Relaxed structures: Pnnm InS(100) on P21/m In6S7(101)

2 cells of InS(100) on 1 of In6S7(101), with [001] along [010]; the film is strained by −1.5% and −1.7% in the plane and +2.8% along its normal. The learned potential PET-MAD placed the film on the substrate, for up to three pairs of terminations. DFT then relaxed up to 6 Å on each side of the interface, with the rest of the substrate held and the rest of the film rigid, and the same atoms of each slab alone.

The interface (88 In and 96 S atoms), relaxed in r2SCAN+rVV10:
184
Lattice="3.8858 0 0 0 21.0825 0 0 0 69.12" pbc="T T F"
S 1.073 14.095 7.236
S 2.38 20.191 7.444
In 3.014 12.636 7.816
S 2.938 7.623 8.194
In 0.434 19.171 8.51
In 2.946 10.03 8.646
In 0.888 1.82 8.848
S 3.172 16.926 9.122
S 0.986 4.717 9.66
In 1.081 15.174 9.652
In 0.994 7.288 9.909
S 1.003 9.969 10.284
S 3.007 13.546 10.323
S 0.883 19.563 10.98
S 2.901 1.765 11.236
In 2.922 4.443 11.378
In 2.839 18.006 11.573
S 2.929 7.061 11.787
S 1.167 16.048 12.148
In 2.941 10.323 12.574
In 2.914 14.188 12.838
In 0.971 1.657 12.954
S 0.971 4.184 13.167
S 0.971 12.516 13.402
S 2.914 18.686 14.105
In 0.971 20.322 14.286
In 2.914 7.137 14.373
S 0.971 8.772 14.553
S 2.914 14.942 15.257
S 2.914 2.192 15.491
In 2.914 4.719 15.705
In 0.971 13.271 15.821
In 0.971 17.07 16.197
S 2.914 11.405 16.505
S 0.971 20.421 16.9
In 0.971 9.482 17.049
In 0.971 1.963 17.26
S 0.971 4.576 17.402
S 2.914 7.938 17.704
S 0.971 14.028 18.248
S 2.914 17.39 18.549
In 2.914 20.003 18.692
In 2.914 12.484 18.903
S 2.914 1.545 19.052
S 0.971 10.561 19.447
In 2.914 4.896 19.755
In 2.914 8.696 20.131
In 0.971 17.248 20.247
S 0.971 19.775 20.461
S 0.971 7.025 20.695
S 2.914 13.194 21.399
In 0.971 14.83 21.579
In 2.914 1.645 21.666
S 0.971 3.28 21.847
S 2.914 9.45 22.55
S 2.914 17.782 22.785
In 2.914 20.31 22.998
In 0.971 7.779 23.114
In 0.971 11.579 23.49
S 2.914 5.914 23.798
S 0.971 14.93 24.194
In 0.971 3.991 24.342
In 0.971 17.554 24.553
S 0.971 20.167 24.696
S 2.914 2.447 24.997
S 0.971 8.537 25.541
S 2.914 11.899 25.843
In 2.914 14.511 25.985
In 2.914 6.993 26.197
S 2.914 17.136 26.345
S 0.971 5.069 26.74
In 2.914 20.487 27.048
In 2.914 3.204 27.424
In 0.971 11.756 27.54
S 0.971 14.283 27.754
S 0.971 1.533 27.988
S 2.914 7.703 28.692
In 0.971 9.338 28.872
In 2.914 17.236 28.959
S 0.971 18.871 29.14
S 2.914 3.958 29.843
S 2.914 12.291 30.078
In 2.914 14.818 30.292
In 0.971 2.287 30.408
In 0.977 6.056 30.577
S 2.895 0.427 31.01
S 0.998 9.426 31.438
In 0.956 19.648 31.658
In 0.985 12.05 31.874
S 0.972 14.682 32.055
S 2.896 18.032 32.341
S 0.954 3.012 32.84
S 2.947 6.516 32.917
In 2.951 9.129 33.16
In 2.89 1.415 33.539
S 2.94 11.658 33.597
S 0.938 20.705 33.971
In 2.916 14.502 34.337
In 1.003 6.168 34.523
In 2.901 18.381 34.798
S 1.04 8.757 34.92
S 0.953 16.823 35.521
S 2.872 2.387 36.038
In 0.929 3.938 36.158
S 2.867 20.074 36.603
In 1.129 8.767 37.414
S 3.087 7.283 37.693
In 0.923 19.507 38.072
In 0.935 16.761 38.173
S 0.992 11.059 38.343
S 2.877 15.22 38.697
In 0.598 5.047 38.843
S 0.901 0.795 38.929
In 2.926 11.247 39.998
In 2.847 0.822 40.488
S 2.591 5.421 40.566
S 2.85 8.93 40.949
In 2.891 13.911 40.902
S 2.83 19.389 40.977
In 2.731 3.245 41.735
S 0.943 14.546 42.402
In 0.903 8.641 42.55
In 0.886 19.13 42.574
S 0.876 0.443 43.307
S 0.8 3.67 43.311
S 0.881 11.077 43.298
In 0.876 6.119 43.787
In 0.876 16.66 43.787
In 2.821 0.848 44.908
In 2.821 11.389 44.908
S 2.818 5.786 45.415
S 2.818 16.327 45.415
S 2.815 8.966 45.59
S 2.815 19.508 45.59
In 2.816 3.362 46.088
In 2.816 13.903 46.088
In 0.871 8.633 47.217
In 0.871 19.174 47.217
S 0.874 3.696 47.716
S 0.874 14.238 47.716
S 0.876 0.516 47.89
S 0.876 11.057 47.89
In 0.876 6.119 48.399
In 0.876 16.66 48.399
In 2.821 0.848 49.52
In 2.821 11.389 49.52
S 2.818 5.786 50.026
S 2.818 16.327 50.026
S 2.815 8.966 50.202
S 2.815 19.508 50.202
In 2.816 3.362 50.699
In 2.816 13.903 50.699
In 0.871 8.633 51.829
In 0.871 19.174 51.829
S 0.874 3.696 52.328
S 0.874 14.238 52.328
S 0.876 0.516 52.502
S 0.876 11.057 52.502
In 0.876 6.119 53.011
In 0.876 16.66 53.011
In 2.821 0.848 54.132
In 2.821 11.389 54.132
S 2.818 5.786 54.638
S 2.818 16.327 54.638
S 2.815 8.966 54.814
S 2.815 19.508 54.814
In 2.819 3.378 55.269
In 2.819 13.919 55.269
In 0.871 8.479 56.398
In 0.871 19.02 56.398
S 0.877 3.644 56.913
S 0.877 14.185 56.913
S 0.884 0.19 57.542
S 0.884 10.731 57.542
In 0.879 6.057 57.794
In 0.879 16.598 57.794
In 2.829 1.498 58.572
In 2.829 12.04 58.572
S 2.821 5.894 59.372
S 2.821 16.435 59.372
In 2.821 3.608 60.525
In 2.821 14.149 60.525
S 0.878 3.324 61.899
S 0.878 13.866 61.899

The strained slab of Pnnm InS(100) alone (40 In and 40 S atoms), relaxed in r2SCAN+rVV10:
80
Lattice="3.8858 0 0 0 21.0825 0 0 0 40.32" pbc="T T F"
S 2.809 8.694 7.16
S 2.809 19.235 7.16
In 0.867 8.905 8.543
In 0.867 19.446 8.543
S 0.871 0.632 9.751
S 0.871 11.173 9.751
In 0.853 6.753 10.445
In 0.853 17.294 10.445
In 2.814 0.783 11.309
In 2.814 11.325 11.309
S 2.798 5.387 11.36
S 2.798 15.928 11.359
S 2.815 8.925 12.216
S 2.815 19.466 12.217
In 2.809 3.231 12.662
In 2.809 13.772 12.662
In 0.872 8.636 13.837
In 0.872 19.177 13.837
S 0.866 3.742 14.247
S 0.866 14.284 14.247
S 0.871 0.499 14.537
S 0.871 11.04 14.537
In 0.87 6.119 15.02
In 0.87 16.66 15.02
In 2.814 0.848 16.142
In 2.814 11.389 16.142
S 2.811 5.786 16.648
S 2.811 16.328 16.648
S 2.809 8.967 16.823
S 2.809 19.508 16.823
In 2.809 3.362 17.321
In 2.809 13.904 17.321
In 0.864 8.633 18.451
In 0.864 19.175 18.451
S 0.867 3.697 18.949
S 0.867 14.238 18.949
S 0.87 0.517 19.124
S 0.87 11.058 19.124
In 0.87 6.119 19.632
In 0.87 16.66 19.632
In 2.814 0.848 20.753
In 2.814 11.389 20.753
S 2.811 5.786 21.26
S 2.811 16.328 21.26
S 2.809 8.967 21.435
S 2.809 19.508 21.435
In 2.809 3.362 21.933
In 2.809 13.904 21.933
In 0.864 8.633 23.062
In 0.864 19.175 23.062
S 0.867 3.697 23.561
S 0.867 14.238 23.561
S 0.87 0.517 23.736
S 0.87 11.058 23.736
In 0.87 6.119 24.244
In 0.87 16.66 24.244
In 2.814 0.848 25.365
In 2.814 11.389 25.365
S 2.811 5.786 25.872
S 2.811 16.328 25.872
S 2.809 8.967 26.047
S 2.809 19.508 26.047
In 2.812 3.378 26.502
In 2.812 13.92 26.502
In 0.864 8.479 27.632
In 0.864 19.021 27.632
S 0.87 3.644 28.146
S 0.87 14.186 28.146
S 0.877 0.19 28.775
S 0.877 10.732 28.775
In 0.872 6.057 29.027
In 0.872 16.598 29.027
In 2.822 1.499 29.806
In 2.822 12.04 29.806
S 2.815 5.894 30.605
S 2.815 16.436 30.605
In 2.814 3.609 31.759
In 2.814 14.15 31.759
S 0.871 3.325 33.132
S 0.871 13.866 33.132
